Relaxed structures from a DFT study of interstitial H at the coincidence interface of B20 CoSi(001) with O-terminated α-quartz SiO2(0001)

They can include metastable forms and reference structures, such as a clean host or a free molecule. Learned potentials proposed many of the starting structures, and made any amorphous part.

A periodic cell (Co81HO84Si116, net moment 20.8 μB), relaxed in r2SCAN with the first 53 atoms held:
282
Lattice="8.7644 0 0 -4.3822 17.5288 0 0.4487 0.4788 22.386" pbc="T T T"
Si 4.961 2.106 0.055
Si 5.24 7.024 0.192
Co 1.742 8.999 0.379
Si 0.798 11.449 0.407
Si 0.875 2.585 0.453
Si -3.545 15.672 0.505
Si 0.904 15.664 0.513
Co 1.72 0.313 0.612
Co 6.08 4.742 0.554
Co 1.71 4.808 0.555
Si 0.775 6.864 0.585
Co 6.117 9.206 0.722
Co 1.696 13.531 0.729
Co 6.09 0.322 0.773
Co -2.66 13.545 0.801
Si -0.496 4.602 1.247
Si 8.269 0.207 1.279
Si -0.508 8.976 1.32
Si 3.877 13.313 1.329
Si 3.868 0.141 1.441
Co 3.057 2.437 1.383
Si 3.843 4.599 1.356
Co -1.408 6.84 1.446
Co 3.075 6.915 1.446
Si 3.875 9.056 1.356
Co -1.292 11.284 1.366
Si -0.504 13.457 1.439
Co 7.423 2.461 1.516
Co 2.893 11.208 1.535
Co -1.381 15.606 1.588
Co 3.031 15.618 1.562
Si 5.923 9.866 20.24
Si 1.779 1.91 20.289
Si 1.935 6.838 20.293
Si 1.665 12.05 20.29
Si -2.712 14.77 20.303
Si 1.408 17.558 20.334
Si 5.902 5.007 20.362
O 5.599 11.293 20.96
O 2.257 5.487 21.055
O 2.32 0.68 21.152
O 5.605 1.396 21.216
O 0.958 2.953 21.24
O -2.026 13.551 21.185
O 5.63 6.295 21.336
O 5.339 15.816 21.296
O 1.158 16.252 21.252
O 1.503 8 21.426
O 6.083 8.739 21.401
O 1.635 10.843 21.438
O 1.351 13.187 21.415
O 6.093 3.86 21.544
Si -2.283 12.115 22.076
Co 0.815 1.566 2.701
Si 1.7 3.799 2.695
Si 6.032 3.769 2.685
Co 0.806 5.926 2.729
Co 5.169 5.912 2.716
Si 6.025 8.146 2.746
Si 1.685 8.171 2.707
Co 0.77 10.274 2.667
Co 5.181 1.571 2.753
Co 5.175 10.329 2.791
Si -2.736 12.509 2.774
Si 1.657 12.557 2.796
Co 0.79 14.714 2.849
Co 5.149 14.697 2.795
Si -2.72 16.946 2.777
Si 1.692 16.936 2.811
Si -1.341 5.957 3.534
Si -1.368 10.344 3.536
Si 3.042 1.595 3.56
Si 7.434 1.581 3.572
Co -0.426 3.709 3.643
Co 3.931 3.711 3.625
Si 3.039 5.967 3.553
Co -0.439 8.106 3.633
Co 3.925 8.1 3.646
Si 3.034 10.34 3.585
Si -1.36 14.728 3.642
Si 3.04 14.734 3.628
Co -0.452 12.465 3.668
Co 3.912 12.477 3.708
Co -0.434 16.874 3.718
Co 3.95 16.887 3.682
Co 1.738 0.289 4.927
Co 1.737 4.633 4.891
Co 6.122 4.623 4.857
Si 0.854 6.768 4.947
Si 5.232 6.76 4.946
Co 1.714 9.047 4.892
Co 6.086 9.012 4.901
Co -2.669 13.409 4.939
Co 6.12 0.286 4.951
Si 0.875 2.408 4.972
Si 5.228 2.402 4.967
Si 0.833 11.16 4.982
Si 5.242 11.165 4.992
Co 1.73 13.393 4.951
Si -3.543 15.552 5.015
Si 0.854 15.557 5.058
Si 8.248 0.201 5.834
Co 7.355 2.465 5.809
Si -0.514 4.605 5.754
Si 3.863 4.576 5.768
Co -1.391 6.819 5.784
Co 2.983 6.823 5.814
Si -0.547 8.98 5.762
Si 3.849 8.957 5.783
Co -1.39 11.209 5.841
Si -0.51 13.358 5.811
Si 3.863 13.373 5.831
Co -1.407 15.638 5.848
Si 3.851 0.208 5.861
Co 3.014 2.422 5.862
Co 2.941 11.236 5.866
Co 2.989 15.613 5.859
Co 0.782 1.536 7.104
Co 5.216 1.491 7.107
Si 1.682 3.739 7.147
Co 0.817 5.898 7.096
Co 5.174 5.889 7.078
Si 6.039 8.133 7.115
Co 0.812 10.238 7.088
Co 5.13 10.283 7.107
Si 6.077 3.727 7.217
Si 1.683 8.121 7.165
Si -2.73 12.525 7.196
Co 0.815 14.68 7.168
Co 5.163 14.707 7.166
Si -2.714 16.931 7.245
Si 1.688 16.92 7.319
Si 1.649 12.491 7.388
Si -1.381 14.635 7.834
Si 7.443 5.993 7.943
Si 2.976 14.684 7.949
Si 7.397 1.514 7.959
Co 3.929 3.717 7.985
Co -0.442 3.779 7.96
Si 3.022 5.947 7.952
Co -0.461 8.094 7.95
Si 2.992 10.297 7.965
Si -1.265 10.401 8.03
Co -0.543 12.546 8.018
Co 3.909 12.469 8.001
Si 3.159 1.579 8.073
Co 3.885 8.069 8.061
Co 3.911 16.928 8.108
Co -0.49 16.823 8.255
Co 6.148 4.73 9.248
Co 6.121 9.057 9.175
Co 1.688 0.447 9.285
Co 1.685 4.635 9.298
Si 5.295 6.825 9.347
Co 1.735 8.939 9.38
Co -2.722 13.38 9.356
Si 0.658 2.437 9.515
Si 0.801 6.816 9.464
Co 0.678 11.134 9.514
Si 5.235 11.126 9.461
Co 1.86 16.033 9.46
Co 1.921 13.386 9.595
Si -2.566 15.735 9.638
Co 5.309 0.86 9.744
Co 7.111 2.646 9.823
Co -0.293 14.57 9.813
Co 4.092 15.043 9.84
Si 4.021 4.75 9.942
H 0.483 16.738 9.93
Si -0.527 9.099 10.023
Co 2.961 11.083 10.014
Co -1.344 6.987 10.14
Co 2.999 2.564 10.232
Si -0.531 4.722 10.198
Co 2.949 6.704 10.239
Si 4.01 9.051 10.162
Si 3.232 17.737 10.192
Si -0.977 12.433 10.411
Si 4.078 12.925 10.607
Si 3.341 0.309 10.707
Si 1.673 14.833 11.308
Si 1.864 5.143 11.445
Si 5.701 2.218 11.456
Si 1.622 10.047 11.461
O 4.022 8.066 11.579
O 3.797 17.735 11.766
O 0.174 4.952 11.913
O 4.296 2.955 12.013
O 7.093 6.806 12.017
O -1.277 12.112 12.01
O 0.17 15.02 12.028
O 4.31 12.802 12.24
O -1.252 17.152 12.192
O 0.175 9.972 12.285
O 2.587 14.764 12.663
O 2.497 4.607 12.849
O 2.526 9.735 12.812
O 6.496 1.918 12.867
Si -0.714 5.995 12.958
Si 7.855 1.036 13.124
Si 3.632 8.601 13.091
Si -0.556 11.166 13.11
Si -0.482 16.052 13.112
Si 3.628 3.581 13.375
Si 3.666 13.773 13.352
O 0.337 1.966 13.595
O 0.454 6.843 13.687
O 4.9 9.251 13.81
O 0.511 12.072 13.913
O 7.329 5.015 14.019
O 3.014 7.412 13.991
O 4.809 14.697 13.979
O 0.625 16.843 13.96
O -1.545 10.426 14.12
O -1.416 15.207 14.104
O 2.905 2.396 14.182
O 4.744 4.355 14.203
O 3.137 17.553 14.338
O 2.979 12.865 14.487
Si 1.437 2.05 14.793
Si 1.628 7.069 14.77
Si 6.044 9.637 14.869
Si -2.674 14.639 14.939
Si 6.131 4.581 15.004
Si 1.612 12.261 15.081
Si 1.772 17.094 15.069
O 1.519 0.608 15.491
O -2.423 13.131 15.478
O 1.842 5.732 15.633
O 6.577 8.278 15.568
O 6.536 3.205 15.732
O 1.216 8.297 15.731
O 1.962 10.839 15.744
O 2.087 15.713 15.835
O 1.083 3.204 15.866
O 5.488 10.65 16.001
O 5.647 0.725 16.079
O 5.86 5.758 16.067
O 1.038 13.297 16.187
O -2.98 15.572 16.208
Si 1.474 9.598 16.643
Si 5.854 12.095 16.632
Si 1.419 4.567 16.672
Si 6.111 7.216 16.701
Si -3.018 17.098 16.715
Si 5.994 2.127 16.815
Si 1.472 14.681 16.915
O 4.716 7.717 17.338
O 4.498 12.615 17.332
O 0.089 10.006 17.365
O 4.67 2.721 17.512
O 0.07 4.979 17.46
O 4.333 17.3 17.476
O 0.159 15.351 17.555
O 2.668 4.408 17.679
O 2.617 9.297 17.735
O -1.707 11.935 17.713
O -1.725 17.288 17.658
O 7.267 7.094 17.823
O 7.168 1.898 17.894
O 2.611 14.364 18.021
Si 3.809 8.475 18.433
Si -0.639 10.96 18.439
Si 3.769 3.592 18.535
Si -0.681 16.379 18.486
Si 8.154 0.817 18.587
Si -0.539 6.005 18.554
Si 3.773 13.376 18.554
O 0.695 1.554 19.138
O 0.336 17.449 19.137
O 4.727 9.538 19.234
O 0.463 11.85 19.229
O 4.746 4.638 19.321
O 0.667 6.777 19.271
O 4.907 14.192 19.337
O 3.205 7.41 19.464
O -1.428 10.003 19.479
O 3.054 12.274 19.517
O -1.503 15.443 19.501
O 3.045 2.637 19.582
O 7.311 5.182 19.61
O 2.91 17.569 19.715

A periodic cell (Co81HO84Si116, net moment 22 μB), relaxed in r2SCAN with the first 53 atoms held:
282
Lattice="8.7644 0 0 -4.3822 17.5288 0 0.4487 0.4788 22.386" pbc="T T T"
Si 4.961 2.106 0.055
Si 5.24 7.024 0.192
Co 1.742 8.999 0.379
Si 0.798 11.449 0.407
Si 0.875 2.585 0.453
Si -3.545 15.672 0.505
Si 0.904 15.664 0.513
Co 1.72 0.313 0.612
Co 6.08 4.742 0.554
Co 1.71 4.808 0.555
Si 0.775 6.864 0.585
Co 6.117 9.206 0.722
Co 1.696 13.531 0.729
Co 6.09 0.322 0.773
Co -2.66 13.545 0.801
Si -0.496 4.602 1.247
Si 8.269 0.207 1.279
Si -0.508 8.976 1.32
Si 3.877 13.313 1.329
Si 3.868 0.141 1.441
Co 3.057 2.437 1.383
Si 3.843 4.599 1.356
Co -1.408 6.84 1.446
Co 3.075 6.915 1.446
Si 3.875 9.056 1.356
Co -1.292 11.284 1.366
Si -0.504 13.457 1.439
Co 7.423 2.461 1.516
Co 2.893 11.208 1.535
Co -1.381 15.606 1.588
Co 3.031 15.618 1.562
Si 5.923 9.866 20.24
Si 1.779 1.91 20.289
Si 1.935 6.838 20.293
Si 1.665 12.05 20.29
Si -2.712 14.77 20.303
Si 1.408 17.558 20.334
Si 5.902 5.007 20.362
O 5.599 11.293 20.96
O 2.257 5.487 21.055
O 2.32 0.68 21.152
O 5.605 1.396 21.216
O 0.958 2.953 21.24
O -2.026 13.551 21.185
O 5.63 6.295 21.336
O 5.339 15.816 21.296
O 1.158 16.252 21.252
O 1.503 8 21.426
O 6.083 8.739 21.401
O 1.635 10.843 21.438
O 1.351 13.187 21.415
O 6.093 3.86 21.544
Si -2.283 12.115 22.076
Co 0.811 1.565 2.695
Co 5.178 1.573 2.746
Si 1.697 3.798 2.69
Si 6.028 3.769 2.679
Co 0.8 5.925 2.728
Co 5.165 5.913 2.714
Si 6.021 8.146 2.745
Si 1.682 8.171 2.705
Co 0.767 10.274 2.669
Co 5.17 10.33 2.793
Si -2.74 12.508 2.775
Si 1.653 12.555 2.797
Co 5.144 14.694 2.798
Si -2.725 16.944 2.777
Si 1.687 16.932 2.809
Co 0.788 14.71 2.851
Si -1.347 5.957 3.532
Si 3.036 5.967 3.55
Si -1.373 10.344 3.538
Si 3.035 1.588 3.555
Si 7.429 1.577 3.567
Co -0.431 3.708 3.638
Co 3.926 3.71 3.617
Co -0.445 8.107 3.631
Co 3.92 8.101 3.643
Si 3.028 10.339 3.586
Si -1.366 14.725 3.642
Si 3.033 14.731 3.631
Co -0.456 12.461 3.671
Co 3.905 12.474 3.711
Co -0.436 16.871 3.711
Co 3.941 16.883 3.68
Co 1.721 0.283 4.922
Co 6.112 0.286 4.944
Co 1.73 4.633 4.878
Co 6.115 4.621 4.85
Si 0.845 6.769 4.941
Si 5.222 6.76 4.945
Co 1.706 9.046 4.891
Co 6.08 9.012 4.901
Co -2.677 13.406 4.941
Si 0.864 2.402 4.962
Si 5.221 2.401 4.956
Si 0.826 11.155 4.99
Si 5.236 11.161 4.997
Co 1.722 13.387 4.957
Si -3.554 15.551 5.016
Si 0.844 15.553 5.061
Si -0.525 4.604 5.745
Si 3.835 0.203 5.849
Si 8.231 0.197 5.833
Co 2.999 2.417 5.839
Co 7.349 2.464 5.809
Si 3.858 4.571 5.754
Co -1.405 6.82 5.779
Co 2.973 6.822 5.808
Si -0.557 8.98 5.763
Si 3.845 8.952 5.781
Si -0.516 13.351 5.81
Si 3.851 13.365 5.835
Co -1.413 15.627 5.84
Co -1.397 11.21 5.851
Co 2.936 11.226 5.877
Co 2.97 15.612 5.871
Co 0.759 1.53 7.09
Co 5.199 1.498 7.078
Si 1.67 3.728 7.13
Co 0.796 5.892 7.073
Co 5.154 5.887 7.073
Si 6.02 8.117 7.128
Co 0.803 10.233 7.101
Co 5.123 10.273 7.114
Si 6.07 3.73 7.213
Si 1.674 8.122 7.166
Si -2.743 12.517 7.198
Co 0.802 14.67 7.188
Co 5.137 14.701 7.162
Si -2.735 16.925 7.232
Si 1.652 16.931 7.325
Si 1.645 12.477 7.389
Si -1.407 14.636 7.816
Co 3.922 3.699 7.948
Co -0.445 3.771 7.94
Si 3.003 5.917 7.92
Si 7.417 5.987 7.937
Co -0.478 8.095 7.939
Si 7.387 1.529 7.976
Si 3.139 1.571 8.046
Co 3.874 8.06 8.035
Si 2.993 10.272 7.989
Si -1.284 10.392 8.038
Co 3.903 12.456 8.01
Co -0.546 12.557 8.045
Si 2.968 14.689 7.958
Co 3.883 16.917 8.101
Co -0.517 16.809 8.226
Co 6.135 4.732 9.247
Co 6.097 9.037 9.18
Co 1.697 0.424 9.263
Co 1.658 4.594 9.287
Co -2.737 13.393 9.34
Si 0.778 6.781 9.362
Co 1.739 8.932 9.416
Si 0.677 2.422 9.526
Si 5.226 6.833 9.468
Co 0.643 11.115 9.528
Si 5.17 11.063 9.467
Co 1.734 16.009 9.455
Co 5.465 0.861 9.614
Co 1.933 13.395 9.573
Si -2.569 15.73 9.63
Co 7.144 2.687 9.841
Co -0.266 14.55 9.762
Si 3.991 4.719 9.897
Co 4.07 15.079 9.852
Si -0.549 9.085 10.033
Co 2.921 11.082 10.019
Co 2.92 6.703 10.111
Co -1.349 6.976 10.125
Co 3.035 2.487 10.208
Si -0.52 4.726 10.201
Si 3.237 17.664 10.199
Si 3.983 8.909 10.338
Si -1.043 12.378 10.398
Si -0.82 17.627 10.499
Si 4.07 12.921 10.576
Si 1.657 14.794 11.304
Si 5.712 2.155 11.412
Si 1.892 5.144 11.431
Si 1.52 10.057 11.473
H 2.404 6.705 11.641
O 3.815 17.7 11.761
O 0.219 5.014 11.914
O 4.429 8.641 11.928
O 4.272 2.805 11.975
O 7.087 6.788 11.993
O -1.33 12.108 12
O -1.102 17.064 12.041
O 0.211 14.851 12.128
O 0.034 9.909 12.244
O 4.323 12.813 12.208
O 2.695 14.851 12.566
O 6.481 1.85 12.836
O 2.535 4.528 12.79
O 2.369 9.851 12.867
Si -0.723 6.006 12.961
Si 7.85 0.998 13.116
Si -0.725 11.078 13.095
Si -0.47 15.991 13.081
Si 3.639 3.486 13.33
Si 3.571 8.849 13.276
Si 3.626 13.755 13.316
O 0.316 1.946 13.592
O 0.387 6.876 13.739
O 2.932 7.497 13.925
O -1.853 10.328 13.931
O 7.32 4.994 13.994
O 0.287 11.892 14.047
O -1.521 15.227 14.021
O 0.594 16.781 13.986
O 4.764 4.263 14.143
O 4.727 14.585 14.109
O 2.896 2.336 14.165
O 2.762 12.833 14.299
O 3.124 17.515 14.326
O 4.472 9.51 14.416
Si 1.42 2.052 14.784
Si 1.6 7.124 14.772
Si 6.123 4.545 14.974
Si 5.946 9.662 15.018
Si -2.686 14.628 14.957
Si 1.494 12.226 15.065
Si 1.76 17.067 15.066
O 1.474 0.633 15.527
O 6.514 8.23 15.52
O -2.345 13.147 15.53
O 1.857 5.79 15.636
O 6.547 3.187 15.726
O 1.187 8.346 15.744
O 1.095 3.255 15.811
O 1.985 10.882 15.8
O 2.096 15.701 15.847
O 5.81 5.722 16.033
O 5.641 0.713 16.063
O 0.983 13.312 16.155
O -2.949 15.585 16.215
O 5.806 10.652 16.274
Si 1.439 4.598 16.647
Si 6.076 7.177 16.675
Si 1.459 9.635 16.669
Si 5.955 12.18 16.747
Si -3.019 17.104 16.734
Si 5.997 2.111 16.806
Si 1.451 14.669 16.909
O 4.698 7.705 17.337
O 0.054 10.078 17.346
O 4.525 12.649 17.331
O 4.682 2.71 17.514
O 0.092 4.981 17.457
O 0.148 15.359 17.547
O 4.335 17.266 17.507
O 2.689 4.407 17.648
O -1.723 17.308 17.669
O 7.252 7.061 17.782
O 2.587 9.296 17.768
O 7.173 1.873 17.882
O -1.656 12.132 17.884
O 2.579 14.327 18.018
Si 3.8 8.472 18.435
Si 3.774 3.589 18.524
Si -0.539 6.002 18.542
Si -0.645 11.007 18.463
Si -0.683 16.384 18.486
Si 8.155 0.804 18.594
Si 3.767 13.376 18.559
O 0.692 1.552 19.141
O 0.341 17.449 19.135
O 4.724 9.528 19.239
O 0.487 11.851 19.237
O 4.747 4.633 19.321
O 0.658 6.783 19.273
O 4.89 14.207 19.346
O 3.207 7.4 19.467
O -1.435 10.014 19.467
O 3.065 12.268 19.526
O -1.506 15.446 19.501
O 3.037 2.642 19.572
O 7.309 5.184 19.605
O 2.913 17.568 19.73

A slab (Co81HO84Si116, net moment 18.6 μB), relaxed in r2SCAN with the first 53 atoms held:
282
Lattice="8.7644 0 0 -4.3822 17.5288 0 0 0 35.24" pbc="T T F"
Si 1.779 1.91 15.223
Si 1.935 6.838 15.227
Si 5.923 9.866 15.174
Si 1.665 12.05 15.224
Si -2.712 14.77 15.237
Si 5.79 0.029 15.268
Si 5.902 5.007 15.296
O 5.599 11.293 15.894
O 2.257 5.487 15.989
O 2.32 0.68 16.086
O -2.026 13.551 16.119
O 5.605 1.396 16.151
O 0.958 2.953 16.174
O -3.425 15.816 16.23
O 1.158 16.252 16.186
O 5.63 6.295 16.271
O 6.083 8.739 16.335
O 1.351 13.187 16.349
O 1.503 8 16.36
O 1.635 10.843 16.373
O 6.093 3.86 16.478
Si -2.283 12.115 17.011
Si 5.41 2.585 17.376
Si 5.689 7.503 17.513
Co 2.191 9.478 17.699
Si 1.246 11.928 17.727
Si 1.324 3.064 17.773
Si 1.353 16.142 17.834
Si -3.097 16.15 17.826
Co 2.169 0.791 17.932
Co 6.529 5.221 17.875
Co 2.159 5.287 17.875
Si 1.224 7.343 17.906
Co -2.199 9.685 18.043
Co 2.145 14.01 18.05
Co 6.538 0.801 18.093
Co -2.212 14.024 18.121
Si -0.047 0.686 18.599
Si -0.047 5.081 18.567
Si -0.059 9.455 18.641
Si 4.325 13.792 18.649
Co 3.506 2.916 18.703
Si 4.292 5.077 18.677
Si 4.324 9.534 18.676
Co -0.844 11.763 18.687
Si 4.316 0.619 18.761
Co 7.871 2.94 18.836
Co -0.959 7.318 18.767
Co 3.523 7.393 18.766
Si -0.055 13.936 18.759
Co 3.342 11.687 18.855
Co -0.933 16.084 18.909
Co 3.48 16.097 18.883
O 3.846 3.495 6.537
O -0.759 5.773 6.502
O 3.691 8.12 6.61
O -0.445 11.12 6.559
O -0.391 16.17 6.604
O 7.132 1.281 6.723
O 3.472 12.948 6.711
O 6.384 2.269 7.749
O 1.079 4.444 7.752
O 1.139 9.522 7.782
O 2.355 15.03 7.894
O 2.379 5.022 8.036
Si -0.19 5.529 7.994
O 1.039 14.418 8.014
Si 3.524 3.78 8.1
Si 3.524 8.789 8.07
O 2.446 10.085 8.075
Si -0.081 10.649 8.058
Si 3.441 13.76 8.103
Si -0.117 15.637 8.098
Si 7.634 1.364 8.263
O 4.828 14.46 8.539
O 0.282 1.997 8.623
O 4.852 9.467 8.681
O 0.422 6.807 8.763
O -1.327 9.936 8.789
O -1.363 14.913 8.823
O 2.881 2.525 8.903
O 4.747 4.41 8.944
O 7.403 4.905 8.918
O 2.997 7.631 9.071
O 0.455 11.794 9.057
O 0.414 16.815 9.072
O 7.339 0.171 9.295
O 2.974 12.816 9.33
Si 6.136 9.559 9.646
Si -2.731 14.596 9.599
Si 1.5 2.198 9.671
Si 6.109 4.522 9.796
Si 1.609 7.196 9.774
Si 1.654 12.221 10.035
Si 1.65 17.112 10.053
O 6.428 8.148 10.384
O -2.521 13.224 10.433
O 1.638 0.842 10.515
O 6.43 3.104 10.526
O 1.1 8.461 10.643
O 1.172 3.412 10.685
O -3.101 15.757 10.658
O 1.898 5.977 10.792
O 5.817 10.654 10.801
O 2.115 15.767 10.815
O 2.125 10.934 10.896
O 5.867 5.637 10.951
O 5.537 0.688 11.128
O 1.069 13.333 11.066
Si -2.836 12.088 11.517
Si -2.987 17.122 11.492
Si 1.471 4.675 11.628
Si 6.084 7.111 11.561
Si 1.509 9.65 11.632
Si 5.982 2.117 11.729
Si 1.545 14.663 11.84
O 4.734 7.594 12.313
O 4.554 12.424 12.312
O 0.133 10.051 12.372
O 4.405 17.282 12.363
O 4.733 2.753 12.516
O 0.1 4.937 12.451
O -1.695 17.074 12.46
O -1.654 12.009 12.639
O 0.277 15.272 12.619
O 7.24 1.902 12.729
O 2.689 4.414 12.652
O -1.483 7.051 12.666
O 2.62 9.182 12.7
O 2.724 14.29 12.886
Si 8.181 0.796 13.45
Si 3.84 8.401 13.372
Si -0.637 11.012 13.386
Si -0.649 16.324 13.414
Si 3.779 3.597 13.493
Si -0.538 6.008 13.467
Si 3.833 13.282 13.465
O 0.701 1.519 14.086
O 0.284 17.455 14.109
O 0.656 6.79 14.221
O 4.75 9.492 14.163
O 0.441 11.907 14.206
O 4.72 4.653 14.304
O 4.942 14.137 14.266
O -1.428 10.052 14.432
O 3.055 2.632 14.542
O 3.242 7.378 14.458
O 3.067 12.247 14.477
O -1.493 15.451 14.476
O 7.267 0.055 14.585
O 7.303 5.21 14.551
Co 1.252 2.032 20.024
Si 6.475 4.246 20.007
Si 2.147 4.276 20.017
Co 5.62 6.394 20.032
Si 2.136 8.649 20.026
Co 1.222 10.752 19.993
Co 5.62 2.048 20.088
Co 1.255 6.404 20.053
Si 6.481 8.627 20.067
Co 5.625 10.807 20.115
Si -2.288 12.992 20.097
Si 2.109 13.037 20.115
Co -3.167 15.184 20.122
Si -2.28 17.413 20.118
Si 2.13 17.413 20.128
Co 1.237 15.191 20.172
Si 3.476 2.073 20.886
Si 7.874 2.068 20.903
Co 4.373 4.193 20.946
Si -0.892 6.437 20.857
Si 3.491 6.446 20.874
Si -0.914 10.831 20.86
Si 3.488 10.825 20.911
Si 3.489 15.206 20.948
Co 0.023 4.186 20.965
Co 0.009 8.586 20.964
Co 4.384 8.581 20.974
Co 0.007 12.949 21.001
Co 4.36 12.951 21.032
Si -0.917 15.207 20.973
Co 0.008 17.35 21.049
Co 4.375 17.357 21.036
Co 2.177 5.113 22.215
Co 6.565 5.112 22.18
Co -2.212 9.498 22.224
Co 2.179 9.522 22.208
Co 2.165 0.756 22.257
Co 6.57 0.761 22.274
Si 1.307 2.879 22.303
Si 5.666 2.89 22.292
Si 1.31 7.248 22.262
Si 5.694 7.25 22.273
Si 1.288 11.634 22.309
Si 5.699 11.642 22.33
Co -2.217 13.88 22.271
Co 2.188 13.884 22.282
Si -3.089 16.023 22.347
Si 1.293 16.031 22.379
Si -0.074 5.084 23.082
Si 4.312 5.071 23.088
Co -0.94 7.314 23.122
Co 3.451 7.302 23.124
Si 4.328 9.448 23.116
Si -0.092 9.469 23.095
Si -0.082 13.844 23.138
Si -0.073 0.693 23.172
Si 4.272 0.69 23.182
Co 3.438 2.929 23.169
Co 7.789 2.952 23.155
Co -0.935 11.679 23.176
Co 3.417 11.702 23.184
Si 4.323 13.834 23.165
Co -0.969 16.107 23.213
Co 3.419 16.073 23.206
Co 5.596 2.013 24.419
Co 1.246 6.382 24.4
Co 5.636 6.379 24.407
Si 2.155 8.605 24.432
Co 1.28 10.72 24.413
Co 1.242 2.023 24.463
Si 2.12 4.241 24.488
Si 6.51 4.266 24.523
Si 6.524 8.62 24.504
Co 5.634 10.756 24.461
Co 1.285 15.134 24.485
Co -3.153 15.152 24.486
Si -2.242 12.994 24.554
Si 2.133 12.962 24.621
Si -2.294 17.381 24.629
Si 2.1 17.392 24.605
Si 3.457 2.088 25.341
Si 7.876 2.107 25.299
Co -0.008 4.242 25.327
Co 4.376 4.233 25.333
Si 3.525 6.446 25.303
Si -0.871 6.463 25.302
Co 4.4 8.545 25.335
Co -0.002 8.605 25.285
Si 3.512 10.821 25.348
Co -0.038 13.021 25.314
Si -0.918 15.158 25.26
Si -0.793 10.86 25.425
Co 4.399 12.937 25.382
Si 3.53 15.111 25.402
Co 4.3 17.386 25.364
Co -0.027 17.341 25.494
Co 2.243 9.432 26.537
Co 6.48 1.013 26.645
Co 2.171 5.168 26.569
Co 6.563 5.213 26.612
Si 1.306 7.338 26.614
Co -2.176 9.511 26.609
Co 2.162 0.783 26.732
Co -2.225 13.895 26.725
Co 2.154 13.702 26.827
Co 2.239 16.289 26.793
Si 1.256 2.963 26.887
Si 5.668 7.302 26.938
Co 1.129 11.476 26.859
Si 5.726 11.603 26.91
Si 5.637 3.111 27.009
Co 0.248 15.146 27.211
Co -3.922 15.994 27.337
Si -0.116 0.837 27.436
Co 7.846 3.016 27.446
Si -1.657 16.255 27.43
Si 4.375 1.001 27.478
Co 3.43 3.062 27.459
Si 4.308 5.191 27.52
Co 3.413 7.311 27.484
Co -0.833 7.358 27.487
Si 4.376 9.434 27.519
Si -0.045 9.503 27.524
Co 3.484 11.56 27.49
Si -0.069 5.099 27.58
Si -0.314 12.996 27.586
Si 4.426 13.626 27.609
H -0.496 15.902 28.523
Si 2.834 15.165 28.604
Si 1.591 6.371 28.74
Si 1.994 10.347 28.736
